Relaxed surfaces of Mn3FeCo4 (P4/mmm)

Miller indices refer to the conventional cell with roughly a = 2.9 Å, c = 11.4 Å. A slab's termination, or an adsorbate's site, needn't be the most stable one. Unless it was free, the lattice is the bulk crystal's, which may come from another functional.

A (110) slab with Co14Fe2 beyond the crystal's formula (30 Co, 6 Fe and 12 Mn atoms, net moment 108.4 μB), relaxed in r2SCAN:
48
Lattice="4.016 0 0 0 11.3903 0 0 0 24.32" pbc="T T F"
Co 2.008 1.42 7.066
Co 2.008 4.241 7.127
Fe 0 5.695 7.135
Co 2.008 7.149 7.127
Co 2.008 9.97 7.066
Co 0 0 7.229
Co 0 2.852 7.242
Co 0 8.538 7.242
Mn 2.008 0 9.127
Co 0 1.424 9.07
Mn 2.008 2.845 9.136
Co 0 4.321 9.094
Fe 2.008 5.695 9.101
Co 0 7.07 9.094
Mn 2.008 8.545 9.136
Co 0 9.966 9.07
Co 2.008 1.431 11.139
Co 2.008 4.333 11.139
Co 2.008 7.058 11.139
Co 2.008 9.959 11.139
Mn 0 0 11.166
Mn 0 2.847 11.165
Fe 0 5.695 11.157
Mn 0 8.543 11.165
Mn 2.008 0 13.154
Co 0 1.431 13.181
Mn 2.008 2.847 13.155
Co 0 4.333 13.181
Fe 2.008 5.695 13.163
Co 0 7.058 13.181
Mn 2.008 8.543 13.155
Co 0 9.959 13.181
Mn 0 0 15.193
Co 2.008 1.424 15.25
Mn 0 2.845 15.184
Co 2.008 4.321 15.226
Fe 0 5.695 15.219
Co 2.008 7.07 15.226
Mn 0 8.545 15.184
Co 2.008 9.966 15.25
Co 2.008 0 17.091
Co 2.008 2.852 17.078
Co 2.008 8.538 17.078
Co 0 4.241 17.193
Fe 2.008 5.695 17.185
Co 0 7.149 17.193
Co 0 1.42 17.254
Co 0 9.97 17.254

A (110) slab with Co12Fe2Mn2 beyond the crystal's formula (28 Co, 6 Fe and 14 Mn atoms, net moment 111 μB), relaxed in r2SCAN:
48
Lattice="4.016 0 0 0 11.3903 0 0 0 24.32" pbc="T T F"
Mn 0 0 7.027
Co 2.008 1.589 7.056
Co 2.008 4.297 7.136
Co 2.008 7.094 7.136
Co 2.008 9.801 7.056
Fe 0 5.695 7.167
Co 0 2.895 7.262
Co 0 8.495 7.262
Mn 2.008 0 9.057
Co 0 1.444 9.063
Co 0 4.328 9.125
Fe 2.008 5.695 9.135
Co 0 7.062 9.125
Co 0 9.947 9.063
Mn 2.008 2.852 9.159
Mn 2.008 8.538 9.159
Mn 0 0 11.137
Co 2.008 1.411 11.134
Co 2.008 9.979 11.134
Mn 0 2.824 11.165
Co 2.008 4.325 11.152
Fe 0 5.695 11.164
Co 2.008 7.066 11.152
Mn 0 8.566 11.165
Mn 2.008 0 13.183
Co 0 1.411 13.186
Mn 2.008 2.824 13.155
Co 0 4.325 13.168
Fe 2.008 5.695 13.156
Co 0 7.066 13.168
Mn 2.008 8.566 13.155
Co 0 9.979 13.186
Mn 0 2.852 15.161
Co 2.008 4.328 15.195
Fe 0 5.695 15.185
Co 2.008 7.062 15.195
Mn 0 8.538 15.161
Mn 0 0 15.263
Co 2.008 1.444 15.257
Co 2.008 9.947 15.257
Co 2.008 2.895 17.058
Co 2.008 8.495 17.058
Co 0 4.297 17.184
Fe 2.008 5.695 17.153
Co 0 7.094 17.184
Mn 2.008 0 17.293
Co 0 1.589 17.264
Co 0 9.801 17.264

A (110) slab with Co6FeMn beyond the crystal's formula (26 Co, 6 Fe and 16 Mn atoms, net moment 112.5 μB), relaxed in r2SCAN:
48
Lattice="4.016 0 0 0 11.3903 0 0 0 24.32" pbc="T T F"
Co 2.008 1.417 7.03
Mn 0 2.908 7.113
Co 2.008 4.404 7.116
Co 2.008 9.806 7.071
Mn 0 11.326 7.1
Fe 0 5.733 7.201
Co 2.008 7.141 7.157
Co 0 8.497 7.296
Mn 2.008 -0.001 9.081
Co 0 1.416 9.091
Mn 2.008 2.831 9.086
Co 0 4.339 9.136
Fe 2.008 5.697 9.147
Co 0 9.938 9.113
Co 0 7.079 9.151
Mn 2.008 8.546 9.188
Mn 0 0.003 11.14
Co 2.008 1.408 11.129
Mn 0 2.826 11.132
Co 2.008 4.318 11.136
Fe 0 5.695 11.169
Co 2.008 7.072 11.168
Mn 0 8.563 11.196
Co 2.008 9.981 11.157
Mn 2.008 2.827 13.124
Co 0 1.409 13.163
Co 0 4.319 13.152
Fe 2.008 5.695 13.151
Co 0 7.072 13.184
Mn 2.008 8.565 13.188
Co 0 9.982 13.191
Mn 2.008 11.387 13.18
Mn 0 2.845 15.132
Mn 0 0.001 15.239
Co 2.008 1.452 15.207
Co 2.008 4.312 15.169
Fe 0 5.693 15.173
Co 2.008 7.051 15.184
Mn 0 8.559 15.234
Co 2.008 9.975 15.229
Co 2.008 2.893 17.024
Fe 2.008 5.657 17.119
Mn 2.008 0.065 17.22
Co 0 1.585 17.249
Co 0 4.25 17.163
Co 0 6.987 17.204
Mn 2.008 8.482 17.207
Co 0 9.974 17.29

A (110) slab (24 Co, 6 Fe and 18 Mn atoms, net moment 114.2 μB), relaxed in r2SCAN:
48
Lattice="4.016 0 0 0 11.3903 0 0 0 24.32" pbc="T T F"
Co 2.008 1.449 7.047
Co 2.008 9.941 7.047
Mn 0 2.901 7.141
Co 2.008 4.349 7.129
Co 2.008 7.042 7.129
Mn 0 8.489 7.141
Mn 0 0 7.167
Fe 0 5.695 7.248
Mn 2.008 0 9.1
Co 0 1.429 9.128
Mn 2.008 2.834 9.119
Mn 2.008 8.557 9.119
Co 0 9.961 9.128
Co 0 4.321 9.165
Fe 2.008 5.695 9.156
Co 0 7.069 9.165
Mn 0 0 11.145
Co 2.008 1.41 11.149
Co 2.008 9.981 11.149
Mn 0 2.829 11.163
Co 2.008 4.313 11.153
Fe 0 5.695 11.173
Co 2.008 7.077 11.153
Mn 0 8.561 11.163
Fe 2.008 5.695 13.147
Mn 2.008 0 13.175
Co 0 1.41 13.171
Mn 2.008 2.829 13.157
Co 0 4.313 13.168
Co 0 7.077 13.168
Mn 2.008 8.561 13.157
Co 0 9.981 13.171
Mn 0 0 15.22
Co 2.008 1.429 15.192
Mn 0 2.834 15.201
Co 2.008 4.321 15.155
Fe 0 5.695 15.164
Co 2.008 7.069 15.155
Mn 0 8.557 15.201
Co 2.008 9.961 15.192
Fe 2.008 5.695 17.072
Mn 2.008 0 17.153
Mn 2.008 2.901 17.179
Co 0 4.349 17.191
Co 0 7.042 17.191
Mn 2.008 8.489 17.179
Co 0 1.449 17.273
Co 0 9.941 17.273

A (110) slab with Co10Mn6 beyond the crystal's formula (26 Co, 4 Fe and 18 Mn atoms, net moment 113.4 μB), relaxed in r2SCAN:
48
Lattice="4.016 0 0 0 11.3903 0 0 0 24.32" pbc="T T F"
Co 2.008 1.454 7.037
Co 2.008 9.937 7.037
Mn 0 2.916 7.124
Co 2.008 4.392 7.138
Co 2.008 6.998 7.138
Mn 0 8.474 7.124
Mn 0 0 7.157
Co 0 5.695 7.281
Mn 2.008 0 9.089
Co 0 1.433 9.115
Mn 2.008 2.831 9.113
Mn 2.008 8.559 9.113
Co 0 9.958 9.115
Co 0 4.322 9.16
Fe 2.008 5.695 9.18
Co 0 7.068 9.16
Mn 0 0 11.142
Co 2.008 1.409 11.145
Co 2.008 9.982 11.145
Mn 0 2.823 11.16
Co 2.008 4.311 11.155
Fe 0 5.695 11.178
Co 2.008 7.08 11.155
Mn 0 8.567 11.16
Fe 2.008 5.695 13.142
Mn 2.008 0 13.178
Co 0 1.409 13.175
Mn 2.008 2.823 13.16
Co 0 4.311 13.165
Co 0 7.08 13.165
Mn 2.008 8.567 13.16
Co 0 9.982 13.175
Fe 0 5.695 15.14
Mn 0 0 15.231
Co 2.008 1.433 15.205
Mn 0 2.831 15.207
Co 2.008 4.322 15.16
Co 2.008 7.068 15.16
Mn 0 8.559 15.207
Co 2.008 9.958 15.205
Co 2.008 5.695 17.039
Mn 2.008 0 17.163
Mn 2.008 2.916 17.196
Co 0 4.392 17.182
Co 0 6.998 17.182
Mn 2.008 8.474 17.196
Co 0 1.454 17.283
Co 0 9.937 17.283

A (110) slab with Co4Fe3Mn beyond the crystal's formula (24 Co, 8 Fe and 16 Mn atoms, net moment 113.4 μB), relaxed in r2SCAN:
48
Lattice="4.016 0 0 0 11.3903 0 0 0 24.32" pbc="T T F"
Co 2.008 1.428 7.037
Mn 0 2.901 7.128
Co 2.008 4.379 7.118
Co 2.008 9.861 7.054
Mn 0 11.347 7.119
Fe 0 5.726 7.214
Co 2.008 7.105 7.155
Fe 0 8.499 7.245
Mn 2.008 0.001 9.087
Co 0 1.42 9.106
Mn 2.008 2.832 9.099
Co 0 4.333 9.148
Co 0 7.081 9.148
Co 0 9.943 9.121
Fe 2.008 5.694 9.15
Mn 2.008 8.551 9.163
Mn 0 0.002 11.142
Co 2.008 1.408 11.137
Mn 0 2.826 11.143
Co 2.008 4.316 11.142
Fe 0 5.694 11.171
Co 2.008 7.073 11.161
Mn 0 8.562 11.182
Co 2.008 9.981 11.153
Mn 2.008 2.828 13.138
Fe 2.008 5.696 13.149
Co 0 1.409 13.167
Co 0 4.318 13.159
Co 0 7.074 13.178
Mn 2.008 8.564 13.177
Co 0 9.982 13.183
Mn 2.008 11.388 13.178
Mn 0 -0.001 15.233
Co 2.008 1.447 15.199
Mn 0 2.839 15.157
Co 2.008 4.309 15.172
Fe 0 5.696 15.17
Co 2.008 7.058 15.172
Mn 0 8.558 15.221
Co 2.008 9.97 15.214
Fe 2.008 2.892 17.075
Fe 2.008 5.665 17.106
Mn 2.008 0.043 17.201
Co 0 4.286 17.165
Co 0 7.011 17.202
Mn 2.008 8.489 17.192
Co 0 1.529 17.266
Co 0 9.962 17.283

A (110) slab with Co8Mn8 beyond the crystal's formula (24 Co, 4 Fe and 20 Mn atoms, net moment 115.1 μB), relaxed in r2SCAN:
48
Lattice="4.016 0 0 0 11.3903 0 0 0 24.32" pbc="T T F"
Co 2.008 1.43 7.057
Co 2.008 4.291 7.107
Co 2.008 7.1 7.107
Co 2.008 9.96 7.057
Mn 0 0 7.18
Mn 0 2.858 7.186
Mn 0 5.695 7.158
Mn 0 8.532 7.186
Mn 2.008 0 9.118
Mn 2.008 2.84 9.129
Fe 2.008 5.695 9.117
Mn 2.008 8.55 9.129
Co 0 1.423 9.15
Co 0 4.311 9.172
Co 0 7.08 9.172
Co 0 9.967 9.15
Mn 0 0 11.157
Co 2.008 1.415 11.154
Mn 0 2.842 11.165
Co 2.008 4.319 11.152
Fe 0 5.695 11.164
Co 2.008 7.072 11.152
Mn 0 8.548 11.165
Co 2.008 9.975 11.154
Mn 2.008 0 13.163
Co 0 1.415 13.166
Mn 2.008 2.842 13.155
Co 0 4.319 13.168
Fe 2.008 5.695 13.156
Co 0 7.072 13.168
Mn 2.008 8.548 13.155
Co 0 9.975 13.166
Co 2.008 4.311 15.148
Co 2.008 7.08 15.148
Mn 0 0 15.202
Co 2.008 1.423 15.17
Mn 0 2.84 15.191
Fe 0 5.695 15.203
Mn 0 8.55 15.191
Co 2.008 9.967 15.17
Mn 2.008 0 17.14
Mn 2.008 2.858 17.134
Mn 2.008 8.532 17.134
Co 0 4.291 17.213
Mn 2.008 5.695 17.162
Co 0 7.1 17.213
Co 0 1.43 17.263
Co 0 9.96 17.263

A (110) slab with Co8Fe6Mn2 beyond the crystal's formula (24 Co, 10 Fe and 14 Mn atoms, net moment 113.5 μB), relaxed in r2SCAN:
48
Lattice="4.016 0 0 0 11.3903 0 0 0 24.32" pbc="T T F"
Co 2.008 1.516 7.029
Co 2.008 9.874 7.029
Mn 0 0 7.084
Co 2.008 4.314 7.147
Co 2.008 7.076 7.147
Fe 0 2.905 7.231
Fe 0 5.695 7.175
Fe 0 8.486 7.231
Mn 2.008 0 9.074
Co 0 1.444 9.094
Mn 2.008 2.839 9.145
Co 0 4.321 9.129
Fe 2.008 5.695 9.144
Co 0 7.069 9.129
Mn 2.008 8.551 9.145
Co 0 9.946 9.094
Mn 0 0 11.14
Co 2.008 1.411 11.14
Co 2.008 9.979 11.14
Mn 0 2.827 11.164
Co 2.008 4.321 11.15
Fe 0 5.695 11.171
Co 2.008 7.069 11.15
Mn 0 8.563 11.164
Fe 2.008 5.695 13.149
Mn 2.008 0 13.18
Co 0 1.411 13.18
Mn 2.008 2.827 13.156
Co 0 4.321 13.17
Co 0 7.069 13.17
Mn 2.008 8.563 13.156
Co 0 9.979 13.18
Mn 0 0 15.246
Co 2.008 1.444 15.226
Mn 0 2.839 15.175
Co 2.008 4.321 15.191
Fe 0 5.695 15.176
Co 2.008 7.069 15.191
Mn 0 8.551 15.175
Co 2.008 9.946 15.226
Fe 2.008 2.905 17.089
Fe 2.008 5.695 17.145
Fe 2.008 8.486 17.089
Mn 2.008 0 17.236
Co 0 4.314 17.173
Co 0 7.076 17.173
Co 0 1.516 17.291
Co 0 9.874 17.291

A (110) slab with Co8Fe8 beyond the crystal's formula (24 Co, 12 Fe and 12 Mn atoms, net moment 112.3 μB), relaxed in r2SCAN:
48
Lattice="4.016 0 0 0 11.3903 0 0 0 24.32" pbc="T T F"
Co 2.008 1.431 7.066
Co 2.008 4.291 7.129
Co 2.008 7.099 7.129
Co 2.008 9.96 7.066
Fe 0 0 7.196
Fe 0 2.862 7.201
Fe 0 5.695 7.167
Fe 0 8.528 7.201
Mn 2.008 0 9.124
Co 0 1.431 9.081
Mn 2.008 2.845 9.134
Co 0 4.318 9.113
Fe 2.008 5.695 9.127
Co 0 7.073 9.113
Mn 2.008 8.545 9.134
Co 0 9.959 9.081
Co 2.008 1.425 11.14
Co 2.008 4.327 11.145
Co 2.008 7.063 11.145
Co 2.008 9.966 11.14
Mn 0 0 11.156
Mn 0 2.839 11.162
Fe 0 5.695 11.16
Mn 0 8.551 11.162
Mn 2.008 0 13.164
Co 0 1.425 13.18
Mn 2.008 2.839 13.158
Co 0 4.327 13.175
Fe 2.008 5.695 13.16
Co 0 7.063 13.175
Mn 2.008 8.551 13.158
Co 0 9.966 13.18
Mn 0 0 15.196
Co 2.008 1.431 15.24
Mn 0 2.845 15.186
Co 2.008 4.318 15.207
Fe 0 5.695 15.193
Co 2.008 7.073 15.207
Mn 0 8.545 15.186
Co 2.008 9.959 15.24
Fe 2.008 0 17.124
Fe 2.008 2.862 17.119
Fe 2.008 8.528 17.119
Co 0 4.291 17.191
Fe 2.008 5.695 17.153
Co 0 7.099 17.191
Co 0 1.431 17.255
Co 0 9.96 17.255

A (110) slab with Co2FeMn5 beyond the crystal's formula (22 Co, 6 Fe and 20 Mn atoms, net moment 120.5 μB), relaxed in r2SCAN:
48
Lattice="4.016 0 0 0 11.3903 0 0 0 24.32" pbc="T T F"
Mn 2.008 9.948 6.814
Co 2.008 1.513 7.034
Mn 0 0.173 7.15
Mn 0 2.93 7.142
Co 2.008 4.324 7.136
Co 2.008 6.96 7.124
Mn 0 8.308 7.096
Fe 0 5.634 7.242
Co 0 9.954 8.947
Mn 2.008 0.029 9.107
Co 0 1.462 9.148
Mn 2.008 8.516 9.102
Mn 2.008 2.84 9.154
Co 0 4.304 9.19
Fe 2.008 5.664 9.172
Co 0 7.028 9.156
Co 2.008 7.069 11.137
Mn 0 8.569 11.116
Co 2.008 9.976 11.111
Mn 0 11.382 11.131
Co 2.008 1.417 11.17
Mn 0 2.825 11.2
Co 2.008 4.305 11.177
Fe 0 5.687 11.18
Fe 2.008 5.704 13.14
Co 0 7.085 13.143
Mn 2.008 8.566 13.12
Co 0 9.974 13.15
Mn 2.008 0.008 13.189
Co 0 1.414 13.209
Mn 2.008 2.822 13.204
Co 0 4.321 13.183
Fe 0 5.726 15.148
Co 2.008 7.087 15.13
Mn 0 2.875 15.218
Co 2.008 4.362 15.164
Mn 0 8.55 15.167
Co 2.008 9.928 15.172
Mn 0 11.361 15.214
Co 2.008 1.437 15.373
Fe 2.008 5.756 17.078
Mn 2.008 3.082 17.224
Co 0 4.43 17.196
Co 0 7.066 17.184
Mn 2.008 8.461 17.178
Mn 2.008 11.217 17.17
Co 0 9.877 17.286
Mn 0 1.442 17.506
